Relaxed surfaces of Y6TaO12 (R-3)

Miller indices refer to the conventional cell with roughly a = 9.9 Å, c = 9.4 Å. A slab's termination, or an adsorbate's site, needn't be the most stable one. Unless it was free, the lattice is the bulk crystal's, which may come from another functional.

A (0001) slab (36 O, 3 Ta and 18 Y atoms, net moment 2.7 μB), relaxed in RPBE:
57
Lattice="9.9199 0 0 4.9599 8.5908 0 0 0 23.7042" pbc="T T F"
O 1.742 0.394 7.786
O 8.707 1.311 7.786
O 4.431 6.885 7.786
O 11.157 4.151 8.085
O 7.937 5.444 8.085
O 10.666 7.587 8.085
Ta 0 0 8.601
Y 9.083 3.539 8.587
Y 12.233 6.097 8.587
Y 8.443 7.546 8.587
Y 6.559 0.942 8.945
Y 2.496 2.439 8.945
Y 5.824 5.209 8.945
O 4.227 1.025 9.206
O 6.919 3.149 9.206
O 3.734 4.417 9.206
O 10.44 1.666 9.832
O 6.143 7.308 9.832
O 13.177 8.208 9.832
O 9.239 4.142 10.784
O 11.633 5.93 10.784
O 8.887 7.109 10.784
O 6.254 1.223 11.173
O 2.892 2.563 11.173
O 5.734 4.804 11.173
Y 4.149 0.695 11.655
Y 7.243 3.246 11.655
Y 3.487 4.65 11.655
Ta 9.92 5.727 11.852
Y 10.731 2.169 12.049
Y 6.433 6.804 12.049
Y 12.596 8.209 12.049
O 2.068 0.3 12.531
O 8.626 1.64 12.531
O 4.186 6.65 12.531
O 10.952 4.345 12.921
O 8.207 5.524 12.921
O 10.601 7.312 12.921
O 4.44 1.197 13.872
O 6.663 3.247 13.872
O 3.777 4.147 13.872
O 10.653 1.839 14.498
O 6.186 7.037 14.498
O 12.921 8.306 14.498
Y 2.464 0.425 14.76
Y 8.32 1.921 14.76
Y 4.096 6.245 14.76
Ta 4.96 2.864 15.103
Y 11.397 3.909 15.118
Y 7.606 5.357 15.118
Y 10.756 7.916 15.118
O 9.174 3.868 15.619
O 11.903 6.011 15.619
O 8.683 7.303 15.619
O 6.172 1.552 15.919
O 3.218 2.469 15.919
O 5.489 4.569 15.919

A (0001) slab with H added as an adsorbate (1 H, 36 O, 3 Ta and 18 Y atoms, net moment 1.4 μB), relaxed in RPBE with the first 35 atoms held:
58
Lattice="9.9199 0 0 4.9599 8.5908 0 0 0 23.7042" pbc="T T F"
O 1.742 0.394 6.536
O 8.707 1.311 6.536
O 4.431 6.885 6.536
O 11.157 4.151 6.835
O 7.937 5.444 6.835
O 10.666 7.587 6.835
Y 9.083 3.539 7.337
Y 12.233 6.097 7.337
Y 8.443 7.546 7.337
Ta 0 0 7.351
Y 6.559 0.942 7.695
Y 2.496 2.439 7.695
Y 5.824 5.209 7.695
O 4.227 1.025 7.956
O 6.919 3.149 7.956
O 3.734 4.417 7.956
O 10.44 1.666 8.582
O 6.143 7.308 8.582
O 13.177 8.208 8.582
O 9.239 4.142 9.534
O 11.633 5.93 9.534
O 8.887 7.109 9.534
O 6.254 1.223 9.923
O 2.892 2.563 9.923
O 5.734 4.804 9.923
Y 4.149 0.695 10.405
Y 7.243 3.246 10.405
Y 3.487 4.65 10.405
Ta 9.92 5.727 10.602
Y 10.731 2.169 10.799
Y 6.433 6.804 10.799
Y 12.596 8.209 10.799
O 2.068 0.3 11.281
O 8.626 1.64 11.281
O 4.186 6.65 11.281
O 10.945 4.353 11.679
O 8.216 5.541 11.682
O 10.599 7.316 11.684
O 6.689 3.281 12.65
O 3.801 4.115 12.61
O 4.412 1.143 12.654
O 10.664 1.839 13.234
O 12.942 8.316 13.249
O 6.225 7.006 13.276
Y 2.38 0.434 13.481
Y 8.356 1.914 13.505
Y 4.093 6.248 13.503
Y 7.467 5.18 13.812
Y 10.863 7.942 13.838
Ta 4.902 2.832 13.868
Y 11.335 3.925 13.89
O 9.141 3.882 14.399
O 11.901 6.009 14.369
O 6.169 1.54 14.659
O 3.188 2.456 14.696
O 5.44 4.528 14.701
O 8.704 7.346 14.712
H 8.712 7.321 15.682

A (21-31) slab (48 O, 4 Ta and 24 Y atoms, net moment 4 μB), relaxed in r2SCAN:
76
Lattice="6.444 0 0 2.9508 13.1744 0 0 0 26.5257" pbc="T T F"
O 6.307 7.583 7.734
O 3.055 9.331 7.756
O 3.068 5.816 8.004
O 6.239 11.565 7.975
O 0.431 0.149 8.249
O 2.888 1.65 8.292
Y 7.172 9.428 8.43
Y 4.57 0.14 8.654
Y 3.891 3.94 8.797
Y 7.514 6.039 8.823
Y 4.335 7.437 8.751
Y 4.069 11.196 8.805
Ta 1.092 1.869 8.976
O 5.565 2.287 9.066
O 1.529 3.751 9.088
O 5.431 5.535 9.364
O 8.245 11.2 9.428
O 5.241 9.429 9.571
O 8.234 8.028 9.783
O 4.186 0.143 10.745
O 1.218 1.577 10.796
O 3.961 3.892 10.949
O 4.062 11.581 10.943
O 1.368 5.751 11.212
O 3.914 7.239 11.21
Y 5.132 1.999 11.548
Y 5.466 5.581 11.595
Ta 2.041 7.596 11.739
Y 4.947 9.549 11.777
Y 8.389 11.6 11.758
Y 1.995 3.591 11.863
Y 5.206 13.113 12.092
O 6.531 7.916 12.169
O 2.635 9.427 12.211
O 6.3 3.592 12.482
O 6.37 11.237 12.478
O 3.258 1.842 12.738
O 6.177 0.369 12.849
O 2.234 7.203 13.676
O 5.154 5.73 13.788
O 2.111 3.98 14.043
O 4.992 9.509 14.048
O 8.727 11.32 14.314
Y 6.156 7.634 14.433
O 4.831 12.83 14.356
Y 6.417 3.981 14.663
Y 6.415 11.197 14.749
Y 2.973 9.147 14.767
Ta 9.321 13.15 14.787
Y 2.945 1.991 14.931
Y 3.279 5.573 14.978
O 4.497 0.333 15.316
O 0.6 1.821 15.313
O 4.45 3.68 15.577
O 7.3 9.165 15.583
O 7.193 5.995 15.73
O 4.225 7.429 15.78
O 3.128 12.719 16.743
O 6.121 11.318 16.954
O 3.117 9.546 17.097
O 2.98 2.037 17.162
O 6.882 3.821 17.438
O 2.846 5.285 17.46
Ta 7.319 5.703 17.55
Y 0.897 1.533 17.703
Y 4.52 3.632 17.729
Y 7.293 9.55 17.721
Y 4.076 0.135 17.775
Y 3.842 7.432 17.872
Y 4.19 11.318 18.096
O 5.523 5.922 18.234
O 7.98 7.423 18.276
O 5.343 1.756 18.522
O 5.123 9.181 18.551
O 8.307 11.415 18.769
O 5.055 13.163 18.792

A (0001) slab (48 O, 4 Ta and 24 Y atoms, net moment 3.9 μB), relaxed in r2SCAN:
76
Lattice="9.784 0 0 4.892 8.4732 0 0 0 26.6716" pbc="T T F"
O 1.732 0.406 7.754
O 8.567 1.298 7.754
O 4.377 6.77 7.754
O 11.046 4.12 8.089
O 7.829 5.32 8.089
O 10.477 7.506 8.089
Ta 0 0 8.556
Y 9.006 3.434 8.582
Y 12.091 6.083 8.582
Y 8.254 7.43 8.582
Y 6.484 0.955 8.914
Y 2.477 2.38 8.914
Y 5.715 5.138 8.914
O 4.186 0.976 9.198
O 6.845 3.137 9.198
O 3.644 4.36 9.198
O 10.291 1.656 9.742
O 6.072 7.207 9.742
O 12.989 8.084 9.742
O 9.18 4.043 10.738
O 11.476 5.929 10.738
O 8.695 6.974 10.738
O 6.162 1.239 11.113
O 2.884 2.517 11.113
O 5.63 4.717 11.113
Y 4.094 0.639 11.627
Y 7.184 3.226 11.627
Y 3.398 4.608 11.627
Ta 9.784 5.649 11.792
Y 10.584 2.165 11.965
Y 6.367 6.698 11.965
Y 12.401 8.083 11.965
O 2.023 0.295 12.405
O 8.517 1.604 12.405
O 4.136 6.574 12.405
O 10.905 4.361 12.824
O 8.108 5.322 12.824
O 10.339 7.263 12.824
O 4.337 1.21 13.847
O 6.568 3.151 13.847
O 3.771 4.112 13.847
O 10.54 1.899 14.266
O 6.159 6.869 14.266
O 12.653 8.178 14.266
Y 2.275 0.39 14.707
Y 8.309 1.775 14.707
Y 4.092 6.308 14.707
Ta 4.892 2.824 14.879
Y 11.278 3.865 15.044
Y 7.492 5.247 15.044
Y 10.582 7.835 15.044
O 9.046 3.756 15.559
O 11.792 5.956 15.559
O 8.514 7.234 15.559
O 5.981 1.499 15.933
O 3.2 2.544 15.933
O 5.496 4.43 15.933
O 1.687 0.389 16.93
O 8.604 1.267 16.93
O 4.385 6.818 16.93
O 11.032 4.114 17.474
O 7.831 5.336 17.474
O 10.49 7.497 17.474
Y 8.961 3.335 17.757
Y 12.199 6.093 17.757
Y 8.192 7.518 17.757
Ta 0 0 18.116
Y 6.422 1.043 18.089
Y 2.585 2.39 18.089
Y 5.67 5.04 18.089
O 4.199 0.967 18.582
O 6.847 3.153 18.582
O 3.63 4.353 18.582
O 10.299 1.703 18.917
O 6.109 7.176 18.917
O 12.944 8.068 18.917

A (01-12) slab (36 O, 3 Ta and 18 Y atoms, net moment 3 μB), relaxed in r2SCAN:
57
Lattice="6.444 0 0 0 9.784 0 0 0 28.462" pbc="T T F"
O 3.841 3.635 7.7
Y 3.75 5.552 8.581
O 1.572 6.085 8.734
Y 2.927 2.451 9.203
O 0.812 3.168 9.199
O 3.972 7.615 9.188
Y 1.986 8.16 9.897
O 5.436 5.406 10.031
O 6.341 9.188 10.031
O 1.977 0.647 10.113
Ta 0.872 4.917 10.138
O 2.857 4.386 10.337
Y 6.44 1.621 10.638
O 4.315 1.976 10.884
Y 5.2 7.507 11.155
O 1.101 6.569 11.277
O 0.281 3.755 11.717
O 3.223 8.524 11.697
Y 4.437 4.086 12.026
Y 2.949 0.789 12.423
O 4.193 6.166 12.611
O 0.651 1.126 12.696
O 3.014 2.848 13.246
Y 2.236 7.179 13.237
O 6.214 8.138 13.151
Y 0.979 3.421 13.919
O 4.522 0.558 14.078
O 5.301 4.136 14.149
Ta 0 0 14.231
O 1.143 5.648 14.313
O 1.922 9.226 14.384
Y 5.465 6.363 14.543
Y 4.208 2.605 15.225
O 3.43 6.936 15.216
O 0.23 1.646 15.311
O 5.793 8.658 15.766
O 2.251 3.618 15.851
Y 3.495 8.995 16.039
Y 2.007 5.698 16.436
O 6.163 6.029 16.745
O 3.221 1.26 16.765
O 5.343 3.215 17.184
Y 1.244 2.277 17.307
O 2.129 7.808 17.578
Y 0.004 8.163 17.824
O 3.587 5.398 18.125
Ta 5.572 4.867 18.324
O 4.467 9.137 18.349
O 0.103 0.596 18.43
O 1.008 4.378 18.431
Y 4.458 1.624 18.565
O 2.472 2.169 19.274
O 5.632 6.616 19.263
Y 3.517 7.333 19.259
O 4.872 3.699 19.728
Y 2.694 4.232 19.88
O 2.603 6.149 20.762

A (10-10) slab (48 O, 4 Ta and 24 Y atoms, net moment 4 μB), relaxed in r2SCAN:
76
Lattice="9.303 0 0 0 9.784 0 0 0 26.3483" pbc="T T F"
O 0.5 1.113 7.536
O 8.28 5.501 7.767
Y 8.89 3.101 7.916
O 6.812 3.581 7.852
O 3.686 5.496 8.025
Y 6.077 5.606 8.495
O 5.452 7.659 8.604
O 1.071 8.197 8.559
Y 3.264 7.626 8.669
Ta 0.149 0.065 9.068
O 3.855 2.044 9.221
O 8.183 1.624 9.445
Y 6.01 2.386 9.547
O 0.63 4.031 9.553
Y 2.933 3.963 9.614
Y 0.076 6.397 9.766
O 2.462 6.151 10.073
O 8.256 8.646 10.084
O 5.119 4.387 10.2
O 7.22 5.994 10.432
O 1.148 0.618 10.527
O 3.701 8.565 10.557
Y 6.034 8.31 10.656
O 5.623 0.728 10.855
Y 3.38 0.887 11.077
Y 0.146 2.666 11.397
O 2.424 2.908 11.488
O 7.209 3.236 11.472
Ta 6.194 4.937 11.857
O 0.568 6.847 11.898
O 5.157 6.6 12.086
Y 2.928 7.19 12.152
Y 9.1 8.905 12.437
O 6.871 8.959 12.672
Y 6.444 1.403 12.802
O 8.748 1.223 12.937
O 2.024 9.162 12.981
O 5.123 3.823 13.065
O 4.18 1.069 13.284
O 0.555 3.669 13.411
O 7.279 5.514 13.367
Y 2.859 3.489 13.546
O 2.432 5.717 13.676
Y 0.203 5.771 13.912
Y 6.375 7.486 14.196
O 4.146 8.076 14.263
O 8.735 7.829 14.45
Ta 3.109 9.739 14.491
O 2.094 1.656 14.876
O 6.879 1.984 14.86
Y 9.157 2.226 14.951
Y 5.923 4.005 15.272
O 3.68 4.164 15.493
Y 3.269 6.366 15.692
O 8.155 4.274 15.821
O 5.602 6.111 15.791
O 2.083 8.682 15.916
O 4.184 0.505 16.148
O 1.047 6.03 16.264
O 6.841 8.525 16.276
Y 9.227 8.279 16.582
Y 6.37 0.929 16.734
O 8.673 0.861 16.796
Y 3.293 2.506 16.801
O 1.12 3.268 16.903
O 5.448 2.848 17.127
Ta 9.154 4.827 17.28
O 3.851 7.017 17.745
Y 6.039 7.05 17.679
O 8.232 6.479 17.79
Y 3.226 9.07 17.853
O 5.617 9.18 18.324
Y 0.413 1.791 18.433
O 2.491 1.311 18.496
O 1.023 9.175 18.581
O 8.803 3.779 18.812
